Relaxed structures from a DFT study of (3-aminopropyl)triethoxysilane adsorbed on bare RuO2(110)

They can include metastable forms and reference structures, such as a clean host or a free molecule. Learned potentials proposed many of the starting structures, and made any amorphous part.

A slab (9 C, 23 H, 1 N, 75 O, 36 Ru and 1 Si atoms, net moment 3.8 μB), relaxed in rev-vdW-DF2 with the first 36 atoms held:
145
Lattice="11.316 0 0 -4.1882 10.5124 0 0 0 33.1848" pbc="T T F"
O 0 0 5.028
O 8.732 1.752 5.028
O 6.148 3.503 5.028
O 3.564 5.256 5.028
O 0.981 7.008 5.028
O -1.603 8.76 5.028
O 2.38 0.729 6.264
Ru 4.365 0.876 6.264
Ru 10.023 0.876 6.264
O 6.351 1.023 6.264
O -0.203 2.481 6.264
Ru 1.782 2.628 6.264
Ru 7.439 2.628 6.264
O 3.768 2.775 6.264
O 8.528 4.234 6.264
Ru -0.802 4.38 6.264
Ru 4.856 4.38 6.264
O 1.184 4.526 6.264
O 5.944 5.985 6.264
Ru 2.273 6.132 6.264
Ru 7.93 6.132 6.264
O -1.4 6.279 6.264
O 3.361 7.737 6.264
Ru -0.312 7.884 6.264
Ru 5.346 7.884 6.264
O 7.331 8.031 6.264
O 0.777 9.489 6.264
Ru -2.895 9.636 6.264
Ru 2.762 9.636 6.264
O 4.747 9.783 6.264
O 0 0 7.499
O 8.732 1.752 7.499
O 6.148 3.503 7.499
O 3.564 5.256 7.499
O 0.981 7.008 7.499
O -1.603 8.76 7.499
O 4.366 0.875 8.156
O 1.782 2.619 8.157
O -0.813 4.377 8.16
O 7.922 6.128 8.171
O 5.347 7.88 8.164
O 2.765 9.631 8.162
Ru 5.655 0.002 9.372
O 1.981 0.134 9.43
O 6.745 1.612 9.429
Ru 3.079 1.744 9.373
O -0.609 1.886 9.435
O 4.165 3.361 9.429
Ru 0.482 3.502 9.363
O 8.12 3.643 9.44
O 1.581 5.111 9.417
Ru 9.207 5.262 9.385
O 5.541 5.394 9.439
O -1.008 6.867 9.415
Ru 0.976 7.007 9.429
Ru 6.635 7.002 9.396
O 2.964 7.143 9.428
O 7.73 8.613 9.422
Ru 4.071 8.748 9.381
O 0.373 8.901 9.423
O 5.147 10.371 9.427
Ru 8.724 1.751 9.46
Ru 6.142 3.501 9.463
Ru 3.562 5.252 9.458
Ru -1.607 8.757 9.457
Ru 7.127 10.506 9.45
O 4.37 0.877 10.618
O 1.781 2.625 10.58
O -0.807 4.359 10.59
O 7.914 6.134 10.646
O 5.364 7.89 10.632
O 2.773 9.647 10.578
O 0.959 7.006 11.341
O 8.72 1.72 11.41
O 6.129 3.489 11.409
O 3.556 5.252 11.406
O -1.628 8.758 11.389
O 7.116 10.478 11.383
Ru 2.743 9.639 12.447
Ru 4.344 0.86 12.515
Ru 1.775 2.614 12.452
O 8.537 4.206 12.507
Ru -0.807 4.364 12.473
O -1.397 6.246 12.533
O 2.362 0.741 12.605
O -0.181 2.477 12.617
O 3.736 2.766 12.618
O 1.171 4.492 12.583
O 5.952 5.977 12.636
Ru 7.948 6.093 12.598
O 3.325 7.762 12.565
Ru 5.32 7.86 12.58
O 0.793 9.485 12.588
Ru 10.038 0.838 12.704
O 6.325 1.009 12.655
Ru 7.452 2.613 12.667
Ru 4.822 4.399 12.663
Ru 2.201 6.158 12.665
Ru -0.287 7.846 12.661
O 7.3 7.973 12.678
Ru -2.923 9.605 12.687
O 4.709 9.744 12.661
O -1.592 8.737 13.728
O 8.748 1.739 13.759
O 3.516 5.294 13.756
O 0.957 6.995 13.904
O 7.114 10.486 13.858
O 6.153 3.554 14.051
H -0.313 4.965 14.343
H 4.051 1.274 14.451
O 8.086 5.916 14.528
H 4.397 6.787 14.659
N 4.949 7.664 14.693
H 9.622 3.766 14.8
H 4.287 8.407 14.945
H 0.212 10.028 14.934
C -1.131 4.674 15.056
H -1.491 6.809 15.192
H 6.939 7.256 15.191
C 4.278 0.549 15.279
C -2.056 5.867 15.313
H 6.392 0.985 15.37
Si 6.143 3.709 15.704
C 6.027 7.556 15.713
H 3.365 0.603 15.892
H 4.255 5.236 15.862
C 5.49 1.091 16.003
H -0.536 4.433 15.953
H 6.193 8.561 16.132
O 7.697 3.522 16.209
O 5.265 2.453 16.356
C 5.188 5.154 16.447
H 8.917 5.812 16.363
H 8.463 0.936 16.562
H 9.888 1.988 16.552
C 5.724 6.552 16.833
H 5.664 0.514 16.929
C 9.005 1.698 17.14
C 8.116 2.898 17.426
H 4.854 4.682 17.39
H 6.652 6.448 17.419
H 4.983 6.999 17.521
H 7.239 2.593 18.024
H 8.672 3.652 18.013
H 9.345 1.25 18.086

A slab (9 C, 23 H, 1 N, 75 O, 36 Ru and 1 Si atoms, net moment 7.1 μB), relaxed in vdW-DF2 with the first 36 atoms held:
145
Lattice="11.6063 0 0 -4.2956 10.7821 0 0 0 34.0362" pbc="T T F"
O 0 0 5.157
O 8.956 1.797 5.157
O 6.306 3.593 5.157
O 3.655 5.391 5.157
O 1.006 7.188 5.157
O -1.644 8.985 5.157
O 2.441 0.748 6.425
Ru 4.477 0.898 6.425
Ru 10.28 0.898 6.425
O 6.514 1.049 6.425
O -0.208 2.545 6.425
Ru 1.828 2.695 6.425
Ru 7.63 2.695 6.425
O 3.865 2.846 6.425
O 8.747 4.342 6.425
Ru -0.822 4.493 6.425
Ru 4.981 4.493 6.425
O 1.214 4.642 6.425
O 6.097 6.139 6.425
Ru 2.331 6.29 6.425
Ru 8.134 6.29 6.425
O -1.436 6.44 6.425
O 3.447 7.936 6.425
Ru -0.32 8.086 6.425
Ru 5.483 8.086 6.425
O 7.519 8.237 6.425
O 0.797 9.732 6.425
Ru -2.969 9.883 6.425
Ru 2.833 9.883 6.425
O 4.869 10.034 6.425
O 0 0 7.691
O 8.956 1.797 7.691
O 6.306 3.593 7.691
O 3.655 5.391 7.691
O 1.006 7.188 7.691
O -1.644 8.985 7.691
O 4.479 0.896 8.366
O 1.83 2.691 8.365
O -0.831 4.49 8.368
O 8.127 6.288 8.383
O 5.482 8.082 8.378
O 2.837 9.878 8.372
Ru 5.803 0.001 9.616
Ru 3.157 1.792 9.617
Ru 0.498 3.593 9.605
Ru 9.441 5.4 9.631
Ru 4.175 8.972 9.632
O 2.032 0.145 9.669
O 6.919 1.65 9.675
Ru 8.951 1.795 9.7
O -0.62 1.939 9.674
O 4.274 3.443 9.672
Ru 6.304 3.59 9.716
O 8.333 3.741 9.685
O 1.62 5.242 9.66
Ru 3.657 5.386 9.692
O 5.69 5.535 9.684
O -1.035 7.043 9.662
Ru 1.002 7.187 9.684
Ru 6.806 7.182 9.651
O 3.041 7.33 9.673
O 7.924 8.833 9.666
Ru -1.65 8.985 9.691
O 0.386 9.132 9.668
O 5.278 10.633 9.67
Ru 7.308 10.777 9.697
O 4.482 0.906 10.892
O 1.83 2.695 10.867
O -0.82 4.477 10.862
O 8.116 6.289 10.935
O 5.5 8.091 10.923
O 2.841 9.892 10.868
O 0.992 7.185 11.65
O 8.95 1.765 11.694
O 6.295 3.58 11.712
O 3.646 5.389 11.676
O -1.665 8.986 11.666
O 7.296 10.752 11.675
Ru 4.461 0.891 12.819
Ru 1.826 2.682 12.785
Ru -0.821 4.478 12.776
Ru 2.814 9.886 12.78
O 2.429 0.765 12.946
O 8.771 4.306 12.851
O 1.204 4.602 12.93
Ru 8.158 6.25 12.939
O -1.429 6.41 12.863
O 3.42 7.964 12.918
Ru 5.462 8.06 12.917
O 0.806 9.743 12.931
Ru 10.284 0.871 13.048
O 6.496 1.04 12.988
O -0.184 2.549 12.955
Ru 7.66 2.676 12.998
O 3.843 2.838 12.962
Ru 4.949 4.514 12.984
O 6.099 6.125 12.972
Ru 2.291 6.295 13.001
Ru -0.331 8.081 12.975
O 7.492 8.183 13.013
Ru -2.996 9.856 13.023
O 4.825 9.997 13.007
O 8.982 1.775 14.147
O 3.599 5.424 14.129
O 0.99 7.181 14.15
O -1.65 8.975 14.117
O 7.294 10.76 14.189
O 6.31 3.658 14.415
H -0.456 5.042 14.821
O 8.298 6.087 14.901
H 4.055 0.889 14.987
H 4.456 7.047 15.085
N 5.074 7.863 15.116
H 9.827 3.942 15.437
H 4.491 8.661 15.371
C -1.219 4.858 15.601
H -1.593 7.005 15.614
H 7.046 7.348 15.632
H 0.262 10.112 15.707
H 6.471 0.968 15.753
C -2.153 6.075 15.756
C 4.389 0.387 15.914
Si 6.233 3.766 16.08
H 4.336 5.322 16.231
C 6.152 7.653 16.156
C 5.633 1.081 16.451
H -0.614 4.732 16.505
H 3.545 0.49 16.599
O 7.784 3.632 16.648
H 6.345 8.623 16.62
O 5.343 2.481 16.683
C 5.245 5.211 16.827
H 9.055 6.068 16.777
H 8.605 1.053 17.04
H 10.005 2.121 17.061
C 5.799 6.612 17.246
H 5.929 0.632 17.406
C 9.121 1.817 17.624
H 4.894 4.746 17.758
H 6.707 6.482 17.846
C 8.201 3.012 17.895
H 5.053 7.054 17.919
H 7.326 2.701 18.474
H 8.732 3.776 18.473
H 9.444 1.378 18.572

A slab (72 O and 36 Ru atoms, net moment 3.4 μB), relaxed in rev-vdW-DF2 with the first 36 atoms held:
108
Lattice="11.316 0 0 -4.1882 10.5124 0 0 0 33.1848" pbc="T T F"
O 0 0 5.028
O 8.732 1.752 5.028
O 6.148 3.503 5.028
O 3.564 5.256 5.028
O 0.981 7.008 5.028
O -1.603 8.76 5.028
O 2.38 0.729 6.264
Ru 4.365 0.876 6.264
Ru 10.023 0.876 6.264
O 6.351 1.023 6.264
O -0.203 2.481 6.264
Ru 1.782 2.628 6.264
Ru 7.439 2.628 6.264
O 3.768 2.775 6.264
O 8.528 4.234 6.264
Ru -0.802 4.38 6.264
Ru 4.856 4.38 6.264
O 1.184 4.526 6.264
O 5.944 5.985 6.264
Ru 2.273 6.132 6.264
Ru 7.93 6.132 6.264
O -1.4 6.279 6.264
O 3.361 7.737 6.264
Ru -0.312 7.884 6.264
Ru 5.346 7.884 6.264
O 7.331 8.031 6.264
O 0.777 9.489 6.264
Ru -2.895 9.636 6.264
Ru 2.762 9.636 6.264
O 4.747 9.783 6.264
O 0 0 7.499
O 8.732 1.752 7.499
O 6.148 3.503 7.499
O 3.564 5.256 7.499
O 0.981 7.008 7.499
O -1.603 8.76 7.499
O 4.366 0.875 8.158
O 1.782 2.628 8.158
O -0.802 4.38 8.158
O 7.931 6.132 8.158
O 5.346 7.884 8.158
O 2.762 9.636 8.158
Ru 5.658 -0.001 9.374
O 1.981 0.138 9.43
O 6.752 1.613 9.432
Ru 3.074 1.751 9.373
O -0.604 1.891 9.43
O 4.168 3.365 9.43
Ru 0.49 3.504 9.373
O 8.128 3.642 9.432
O 1.584 5.117 9.43
Ru -2.094 5.256 9.374
O 5.544 5.395 9.43
O -1 6.869 9.432
Ru 6.638 7.008 9.373
O 2.96 7.147 9.43
O 7.732 8.62 9.43
Ru 4.054 8.76 9.373
O 0.376 8.898 9.432
O 5.147 10.373 9.43
Ru 0 0 9.456
Ru 8.732 1.752 9.459
Ru 6.148 3.504 9.458
Ru 3.564 5.256 9.456
Ru 0.981 7.008 9.458
Ru -1.604 8.76 9.459
O 4.366 0.875 10.601
O 1.781 2.627 10.601
O -0.802 4.38 10.601
O 7.93 6.131 10.601
O 5.346 7.884 10.601
O 2.762 9.636 10.601
O 0 -0.001 11.388
O 8.731 1.752 11.392
O 6.15 3.502 11.391
O 3.564 5.256 11.388
O 0.978 7.009 11.392
O -1.603 8.759 11.392
Ru 4.366 0.876 12.479
Ru 1.782 2.627 12.477
Ru -0.802 4.38 12.479
Ru 7.929 6.131 12.479
Ru 5.346 7.884 12.477
Ru 2.762 9.635 12.479
O 2.396 0.753 12.628
O 6.335 0.999 12.625
O -0.187 2.504 12.628
O 3.751 2.751 12.626
O 8.544 4.257 12.626
O 1.168 4.502 12.626
O 5.96 6.009 12.627
O -1.417 6.254 12.626
O 3.377 7.76 12.627
O 7.314 8.007 12.627
O 0.793 9.513 12.627
O 4.732 9.758 12.628
Ru 10.028 0.872 12.704
Ru 7.438 2.629 12.696
Ru 4.852 4.382 12.702
Ru 2.276 6.129 12.703
Ru -0.311 7.882 12.697
Ru -2.901 9.639 12.704
O 0 -0.001 13.81
O 8.734 1.75 13.782
O 6.145 3.506 13.789
O 3.564 5.255 13.808
O 0.983 7.005 13.791
O -1.607 8.76 13.783
